Relaxed structures: Pnma Ru2Si(001) on P4/mmm Sr2Nb5O9(001)

4 cells of Ru2Si(001) on 5 of Sr2Nb5O9(001), with [010] along [100]; the film is strained by +3.4% and −1.6% in the plane and −0.8% along its normal. The learned potential PET-MAD placed the film on the substrate, for up to three pairs of terminations. DFT then relaxed up to 6 Å on each side of the interface, with the rest of the substrate held and the rest of the film rigid, and the same atoms of each slab alone.

The interface (25 Nb, 45 O, 64 Ru, 32 Si and 10 Sr atoms), relaxed in r2SCAN+rVV10:
176
Lattice="4.14 0 0 0 20.7001 0 0 0 38.4" pbc="T T F"
O 2.065 0.003 6.639
O 0.001 2.073 6.641
O 2.065 4.143 6.639
O 0.001 6.213 6.641
O 2.065 8.283 6.639
O 0.001 10.353 6.641
O 2.065 12.423 6.639
O 0.001 14.493 6.641
O 2.065 16.563 6.639
O 0.001 18.633 6.641
Nb 2.075 2.077 6.759
Nb 2.075 6.217 6.759
Nb 2.075 10.357 6.759
Nb 2.075 14.497 6.759
Nb 2.075 18.637 6.759
Nb 0.001 2.069 8.698
Nb 2.073 4.134 8.699
Nb 0.001 6.209 8.698
Nb 2.073 8.274 8.699
Nb 0.001 10.349 8.698
Nb 2.073 12.414 8.699
Nb 0.001 14.489 8.698
Nb 2.073 16.554 8.699
Nb 0.001 18.629 8.698
Nb 2.073 20.694 8.699
O 0.001 -0.001 8.822
O 0.001 4.139 8.822
O 0.001 8.279 8.822
O 0.001 12.419 8.822
O 0.001 16.559 8.822
Nb 2.072 2.071 10.739
Nb 2.072 6.21 10.739
Nb 2.072 10.351 10.739
Nb 2.072 14.491 10.739
Nb 2.072 18.631 10.739
O 2.07 0 10.889
O 0 2.07 10.889
O 2.07 4.14 10.889
O 0 6.21 10.889
O 2.07 8.28 10.889
O 0 10.35 10.889
O 2.07 12.42 10.889
O 0 14.49 10.889
O 2.07 16.56 10.889
O 0 18.63 10.889
Sr 0.001 4.121 12.643
Sr 0.001 8.285 12.63
Sr 0.002 12.373 12.645
Sr 0.001 16.567 12.605
Sr 0.002 0.032 12.673
O 2.072 2.151 12.79
O 2.072 6.206 12.824
O 2.072 10.266 12.799
O 2.072 14.68 12.826
O 2.072 18.437 12.858
O 2.072 12.453 14.455
O 2.072 20.65 14.456
Nb 2.072 2.035 14.73
O 0.002 2.051 14.724
O 0.002 10.331 14.731
Nb 2.072 10.351 14.748
Nb 2.072 14.481 14.725
O 0.002 6.192 14.765
Nb 2.072 6.185 14.773
O 0.002 14.49 14.764
O 0.002 18.612 14.83
Nb 2.072 18.635 14.768
O 2.072 4.092 14.857
O 2.072 8.298 14.862
O 2.072 16.563 15.012
Sr 0.002 12.382 16.405
Sr 0.003 8.231 16.54
Sr 0.003 0.029 16.571
O 2.072 1.614 16.599
Sr 0.003 4.232 16.633
O 2.072 10.8 16.619
Sr 0.002 16.433 16.571
O 2.072 6.181 16.694
O 2.072 14.155 16.743
O 2.073 19.055 16.809
Ru 2.073 1.61 18.643
Si 2.073 14.112 18.555
Si 2.073 19.071 18.584
Ru 2.073 6.444 18.734
Ru 2.073 11.474 18.764
Si 2.073 8.976 19.008
Ru 2.073 16.605 18.951
Si 2.073 3.961 19.078
Ru 0.003 12.626 19.534
Ru 0.003 17.755 19.546
Ru 0.003 2.26 19.649
Ru 0.003 7.428 19.662
Ru 0.004 20.2 19.782
Ru 0.003 15.037 19.904
Ru 0.003 9.909 20.029
Ru 0.003 4.737 20.087
Si 2.073 0.538 20.885
Si 2.073 5.793 21.096
Si 2.073 10.973 21.076
Ru 2.073 13.425 21.112
Si 2.073 16.068 21.146
Ru 2.073 18.618 21.115
Ru 2.073 3.046 21.235
Ru 2.073 8.234 21.204
Ru 0.003 1.266 22.017
Ru 0.003 6.586 22.141
Ru 0.003 11.777 22.116
Ru 0.003 16.915 22.095
Si 0.004 19.362 22.24
Si 0.003 9.015 22.322
Si 0.003 14.199 22.257
Si 0.003 3.73 22.364
Ru 2.074 20.368 23.201
Ru 2.074 4.853 23.261
Ru 2.074 10.032 23.251
Ru 2.074 15.177 23.268
Ru 2.072 2.264 23.766
Ru 2.072 7.439 23.766
Ru 2.072 12.614 23.766
Ru 2.072 17.789 23.766
Si 0.001 1.153 24.62
Si 0.001 6.328 24.62
Si 0.001 11.503 24.62
Si 0.001 16.678 24.62
Ru 0.004 3.92 24.804
Ru 0.004 9.095 24.804
Ru 0.004 14.27 24.804
Ru 0.004 19.445 24.804
Ru 2.07 0.451 25.824
Ru 2.07 5.626 25.824
Ru 2.07 10.801 25.824
Ru 2.07 15.976 25.824
Si 2.074 3.22 26.003
Si 2.074 8.395 26.003
Si 2.074 13.57 26.003
Si 2.074 18.745 26.003
Ru 0.002 2.104 26.858
Ru 0.002 7.28 26.858
Ru 0.002 12.455 26.858
Ru 0.002 17.63 26.858
Ru 0.001 4.697 27.382
Ru 0.001 9.872 27.382
Ru 0.001 15.047 27.382
Ru 0.001 20.222 27.382
Si 2.073 0.584 28.312
Si 2.073 5.759 28.312
Si 2.073 10.934 28.312
Si 2.073 16.109 28.312
Ru 2.071 3.023 28.537
Ru 2.071 8.198 28.537
Ru 2.071 13.373 28.537
Ru 2.071 18.548 28.537
Ru 0.002 1.315 29.442
Ru 0.002 6.49 29.442
Ru 0.002 11.665 29.442
Ru 0.002 16.841 29.442
Si 0 3.796 29.554
Si 0 8.971 29.554
Si 0 14.146 29.554
Si 0 19.321 29.554
Ru 2.071 4.88 30.628
Ru 2.071 10.055 30.628
Ru 2.071 15.23 30.628
Ru 2.071 20.405 30.628
Ru 2.072 2.183 31.102
Ru 2.072 7.358 31.102
Ru 2.072 12.533 31.102
Ru 2.072 17.708 31.102
Si 4.137 0.543 31.736
Si 4.137 5.718 31.736
Si 4.137 10.893 31.736
Si 4.137 16.068 31.736
Ru 0.003 3.23 31.784
Ru 0.003 8.405 31.784
Ru 0.003 13.58 31.784
Ru 0.003 18.755 31.784

The strained slab of Pnma Ru2Si(001) alone (64 Ru and 32 Si atoms), relaxed in r2SCAN+rVV10:
96
Lattice="4.14 0 0 0 20.7001 0 0 0 26.88" pbc="T T F"
Ru 2.079 1.057 6.925
Ru 2.079 6.232 6.925
Ru 2.078 11.406 6.925
Ru 2.078 16.582 6.925
Si 2.078 3.731 6.986
Si 2.078 8.906 6.986
Si 2.078 14.081 6.986
Si 2.079 19.257 6.986
Ru 0.009 2.223 7.719
Ru 0.009 7.398 7.719
Ru 0.009 12.573 7.719
Ru 0.009 17.748 7.719
Ru 0.008 4.685 8.125
Ru 0.008 9.86 8.126
Ru 0.008 15.035 8.125
Ru 0.009 20.21 8.125
Si 2.079 0.554 9.18
Si 2.078 5.729 9.179
Si 2.078 10.905 9.18
Si 2.079 16.08 9.18
Ru 2.079 3.029 9.292
Ru 2.079 8.204 9.292
Ru 2.079 13.379 9.292
Ru 2.079 18.554 9.292
Ru 0.009 1.343 10.225
Ru 0.009 6.518 10.225
Ru 0.009 11.693 10.226
Ru 0.009 16.868 10.225
Si 0.009 3.782 10.429
Si 0.009 8.956 10.43
Si 0.009 14.132 10.429
Si 0.009 19.307 10.429
Ru 2.079 4.806 11.364
Ru 2.079 9.981 11.364
Ru 2.079 15.156 11.364
Ru 2.079 20.331 11.364
Ru 2.077 2.219 11.896
Ru 2.077 7.394 11.896
Ru 2.077 12.569 11.896
Ru 2.077 17.744 11.896
Si 0.006 1.108 12.749
Si 0.006 6.283 12.749
Si 0.006 11.458 12.749
Si 0.006 16.633 12.749
Ru 0.01 3.875 12.933
Ru 0.01 9.05 12.933
Ru 0.01 14.225 12.933
Ru 0.01 19.4 12.933
Ru 2.075 0.406 13.953
Ru 2.075 5.581 13.953
Ru 2.075 10.756 13.953
Ru 2.075 15.931 13.953
Si 2.08 3.174 14.132
Si 2.08 8.349 14.132
Si 2.08 13.524 14.132
Si 2.08 18.699 14.132
Ru 0.008 2.059 14.987
Ru 0.008 7.234 14.987
Ru 0.008 12.409 14.987
Ru 0.008 17.584 14.987
Ru 0.007 4.651 15.511
Ru 0.007 9.826 15.511
Ru 0.007 15.001 15.511
Ru 0.007 20.176 15.511
Si 2.079 0.539 16.442
Si 2.079 5.714 16.442
Si 2.079 10.889 16.442
Si 2.079 16.064 16.442
Ru 2.076 2.977 16.666
Ru 2.076 8.152 16.666
Ru 2.076 13.328 16.666
Ru 2.076 18.503 16.666
Ru 0.007 1.27 17.571
Ru 0.007 6.445 17.571
Ru 0.007 11.62 17.571
Ru 0.007 16.795 17.571
Si 0.006 3.751 17.683
Si 0.006 8.926 17.683
Si 0.006 14.101 17.683
Si 0.006 19.276 17.683
Ru 2.077 4.834 18.757
Ru 2.077 10.009 18.757
Ru 2.077 15.184 18.757
Ru 2.077 20.359 18.757
Ru 2.078 2.137 19.231
Ru 2.078 7.312 19.231
Ru 2.078 12.487 19.231
Ru 2.078 17.662 19.231
Si 0.003 0.497 19.866
Ru 0.009 3.185 19.914
Si 0.003 5.673 19.866
Ru 0.009 8.36 19.914
Si 0.003 10.848 19.866
Ru 0.009 13.535 19.914
Si 0.003 16.023 19.866
Ru 0.009 18.71 19.914

The interface (25 Nb, 45 O, 64 Ru, 32 Si and 10 Sr atoms), relaxed in r2SCAN+rVV10:
176
Lattice="4.14 0 0 0 20.7001 0 0 0 38.4" pbc="T T F"
O 2.045 2.054 6.547
O 2.045 6.194 6.547
O 2.045 10.334 6.547
O 2.045 14.474 6.547
O 2.045 18.614 6.547
Sr 0.017 0.004 6.883
Sr 0.017 4.144 6.883
Sr 0.017 8.284 6.883
Sr 0.017 12.424 6.883
Sr 0.017 16.564 6.883
Nb 2.071 2.069 8.496
O 4.137 2.071 8.493
O 2.075 4.136 8.493
Nb 2.071 6.209 8.496
O 4.137 6.211 8.493
O 2.075 8.276 8.493
Nb 2.071 10.349 8.496
O 4.137 10.351 8.493
O 2.075 12.416 8.493
Nb 2.071 14.489 8.496
O 4.137 14.491 8.493
O 2.075 16.556 8.493
Nb 2.071 18.629 8.496
O 4.137 18.631 8.493
O 2.075 20.696 8.493
O 2.061 2.064 10.45
O 2.061 6.204 10.45
O 2.061 10.344 10.45
O 2.061 14.484 10.45
O 2.061 18.624 10.45
Sr 0.005 0.003 10.678
Sr 0.005 4.143 10.678
Sr 0.005 8.284 10.678
Sr 0.005 12.424 10.678
Sr 0.005 16.564 10.678
O 2.069 12.409 12.335
O 4.138 14.483 12.34
O 4.138 2.063 12.374
O 2.068 4.138 12.396
O 4.138 6.213 12.415
O 2.068 8.272 12.413
O 4.138 10.337 12.385
O 2.069 16.552 12.358
O 4.138 18.61 12.35
O 2.069 20.691 12.357
Nb 2.067 2.068 12.588
Nb 2.067 6.205 12.614
Nb 2.067 10.334 12.581
Nb 2.068 14.485 12.554
Nb 2.068 18.619 12.565
Nb 4.138 2.054 14.53
Nb 2.068 12.416 14.501
O 4.138 12.425 14.498
Nb 4.139 14.488 14.522
O 4.138 16.547 14.542
Nb 4.138 18.608 14.517
Nb 2.068 20.651 14.534
O 4.138 20.68 14.541
Nb 2.068 4.132 14.594
O 4.138 4.127 14.61
Nb 4.138 6.215 14.576
Nb 2.068 8.295 14.623
O 4.138 8.288 14.637
Nb 4.138 10.364 14.555
Nb 2.068 16.528 14.557
O 2.068 12.459 16.47
O 4.138 14.431 16.506
O 2.068 16.531 16.534
O 4.138 18.549 16.531
O 2.068 20.651 16.517
O 4.138 1.949 16.572
O 2.067 4.133 16.583
O 4.138 6.194 16.628
O 2.068 8.361 16.613
O 4.138 10.538 16.571
Nb 2.068 1.983 17.044
Nb 2.068 6.257 17.07
Nb 2.068 10.514 17.11
Nb 2.068 18.564 17.086
Nb 2.068 14.453 17.177
Ru 4.137 0.734 18.828
Ru 4.137 10.991 18.836
Ru 4.137 5.906 18.869
Ru 4.136 16.157 18.869
Si 4.138 13.799 19.003
Si 4.137 19.075 19.044
Si 4.137 3.564 19.072
Si 4.137 8.608 19.056
Ru 2.067 12.45 19.234
Ru 2.067 2.03 19.42
Ru 2.067 17.498 19.364
Ru 2.067 7.184 19.545
Ru 2.067 9.621 20.07
Ru 2.067 14.85 20.145
Ru 2.067 19.978 20.11
Ru 2.067 4.442 20.2
Ru 4.137 12.912 21.135
Si 4.137 0.209 21.152
Ru 4.137 2.619 21.206
Si 4.137 5.384 21.194
Ru 4.137 7.808 21.232
Si 4.137 10.516 21.173
Si 4.137 15.769 21.183
Ru 4.137 18.168 21.187
Ru 2.067 0.962 22.324
Ru 2.067 6.217 22.309
Ru 2.067 11.301 22.308
Ru 2.067 16.518 22.35
Si 2.067 18.925 22.346
Si 2.067 3.357 22.384
Si 2.067 8.614 22.373
Si 2.067 13.701 22.354
Ru 4.138 4.388 23.329
Ru 4.138 9.564 23.341
Ru 4.138 14.724 23.305
Ru 4.138 19.908 23.318
Ru 4.136 1.802 23.854
Ru 4.136 6.977 23.854
Ru 4.136 12.152 23.854
Ru 4.136 17.327 23.854
Si 2.065 0.691 24.708
Si 2.065 5.866 24.708
Si 2.065 11.041 24.708
Si 2.065 16.216 24.708
Ru 2.068 3.458 24.892
Ru 2.068 8.633 24.892
Ru 2.068 13.808 24.892
Ru 2.068 18.983 24.892
Ru 4.134 5.164 25.911
Ru 4.134 10.339 25.911
Ru 4.134 15.514 25.911
Ru 4.134 20.689 25.911
Si 4.138 2.757 26.091
Si 4.138 7.933 26.091
Si 4.138 13.108 26.091
Si 4.138 18.282 26.091
Ru 2.066 1.642 26.945
Ru 2.066 6.817 26.945
Ru 2.066 11.992 26.945
Ru 2.066 17.167 26.945
Ru 2.065 4.234 27.47
Ru 2.065 9.409 27.47
Ru 2.065 14.584 27.47
Ru 2.065 19.759 27.47
Si 4.137 0.122 28.4
Si 4.137 5.297 28.4
Si 4.137 10.472 28.4
Si 4.137 15.647 28.4
Ru 4.135 2.561 28.625
Ru 4.135 7.736 28.625
Ru 4.135 12.911 28.625
Ru 4.135 18.086 28.625
Ru 2.066 0.853 29.53
Ru 2.066 6.028 29.53
Ru 2.066 11.203 29.53
Ru 2.066 16.378 29.53
Si 2.064 3.334 29.642
Si 2.064 8.509 29.642
Si 2.064 13.684 29.642
Si 2.064 18.859 29.642
Ru 4.135 4.418 30.715
Ru 4.135 9.593 30.715
Ru 4.135 14.768 30.715
Ru 4.135 19.943 30.715
Ru 4.136 1.72 31.19
Ru 4.136 6.895 31.19
Ru 4.136 12.07 31.19
Ru 4.136 17.245 31.19
Si 2.061 0.081 31.824
Si 2.061 5.256 31.824
Si 2.061 10.431 31.824
Si 2.061 15.606 31.824
Ru 2.067 2.768 31.872
Ru 2.067 7.943 31.872
Ru 2.067 13.118 31.872
Ru 2.067 18.293 31.872
